Relaxed surfaces of Sc5As4Te (Immm)

Miller indices refer to the conventional cell with roughly a = 3.9 Å, b = 5.6 Å, c = 19.7 Å. A slab's termination, or an adsorbate's site, needn't be the most stable one. Unless it was free, the lattice is the bulk crystal's, which may come from another functional.

A (105) slab (16 As, 20 Sc and 4 Te atoms), relaxed in r2SCAN:
40
Lattice="5.5739 0 0 -2.787 13.8766 0 0 0 23.5788" pbc="T T F"
Te 0 8.364 7.244
As 0 2.736 7.51
As 2.787 5.56 7.548
As 2.787 0.072 7.588
Sc 0 5.368 7.622
As 2.787 11.14 7.589
Sc 2.787 2.784 7.819
Sc 2.787 8.383 7.833
Sc 0 11.321 7.829
Sc 2.787 13.86 7.823
Sc 0 2.642 10.235
Sc 2.787 0.056 10.407
Te 0 5.601 10.424
Sc 2.787 5.581 10.357
As 2.787 8.361 10.427
Sc 0 8.546 10.437
Sc 2.787 11.132 10.385
As 0 11.193 10.45
As 2.787 2.817 10.459
As 2.787 13.869 10.461
As 2.787 5.606 13.119
As 0 8.431 13.118
As 2.787 11.106 13.129
Sc 2.787 13.754 13.142
As 2.787 0.062 13.151
Te 0 2.822 13.155
Sc 2.787 2.842 13.222
Sc 2.787 8.367 13.171
Sc 0 11.167 13.194
Sc 0 5.781 13.344
Sc 2.787 0.04 15.746
Sc 2.787 10.978 15.749
Sc 2.787 5.639 15.759
Sc 0 8.44 15.755
As 2.787 2.863 16.031
Sc 0 3.055 15.957
As 2.787 8.351 15.991
As 0 11.16 15.989
As 0 5.687 16.069
Te 0 0.059 16.335

A (001) slab (16 As, 20 Sc and 4 Te atoms), relaxed in r2SCAN:
40
Lattice="5.5739 0 0 0 7.8302 0 0 0 34.5734" pbc="T T F"
Te 2.787 0 7.231
Sc 0 0 7.894
As 0 2.006 9.433
As 0 5.824 9.433
Sc 2.787 1.842 9.652
Sc 2.787 5.988 9.652
Sc 0 3.915 11.347
Sc 0 0 11.407
As 2.787 3.915 11.355
As 2.787 0 11.493
As 0 1.961 13.288
As 0 5.869 13.288
Sc 2.787 1.986 13.382
Sc 2.787 5.844 13.382
Sc 0 0 15.085
Sc 0 3.915 15.074
As 2.787 0 15.316
As 2.787 3.915 15.327
Sc 2.787 1.948 17.287
Te 0 1.96 17.287
Te 0 5.87 17.287
Sc 2.787 5.883 17.287
As 2.787 3.915 19.246
As 2.787 0 19.257
Sc 0 0 19.488
Sc 0 3.915 19.5
Sc 2.787 1.986 21.191
Sc 2.787 5.844 21.191
As 0 1.961 21.285
As 0 5.869 21.285
As 2.787 0 23.08
Sc 0 0 23.167
Sc 0 3.915 23.226
As 2.787 3.915 23.219
Sc 2.787 1.842 24.921
Sc 2.787 5.988 24.921
As 0 2.006 25.14
As 0 5.824 25.14
Sc 0 0 26.68
Te 2.787 0 27.342
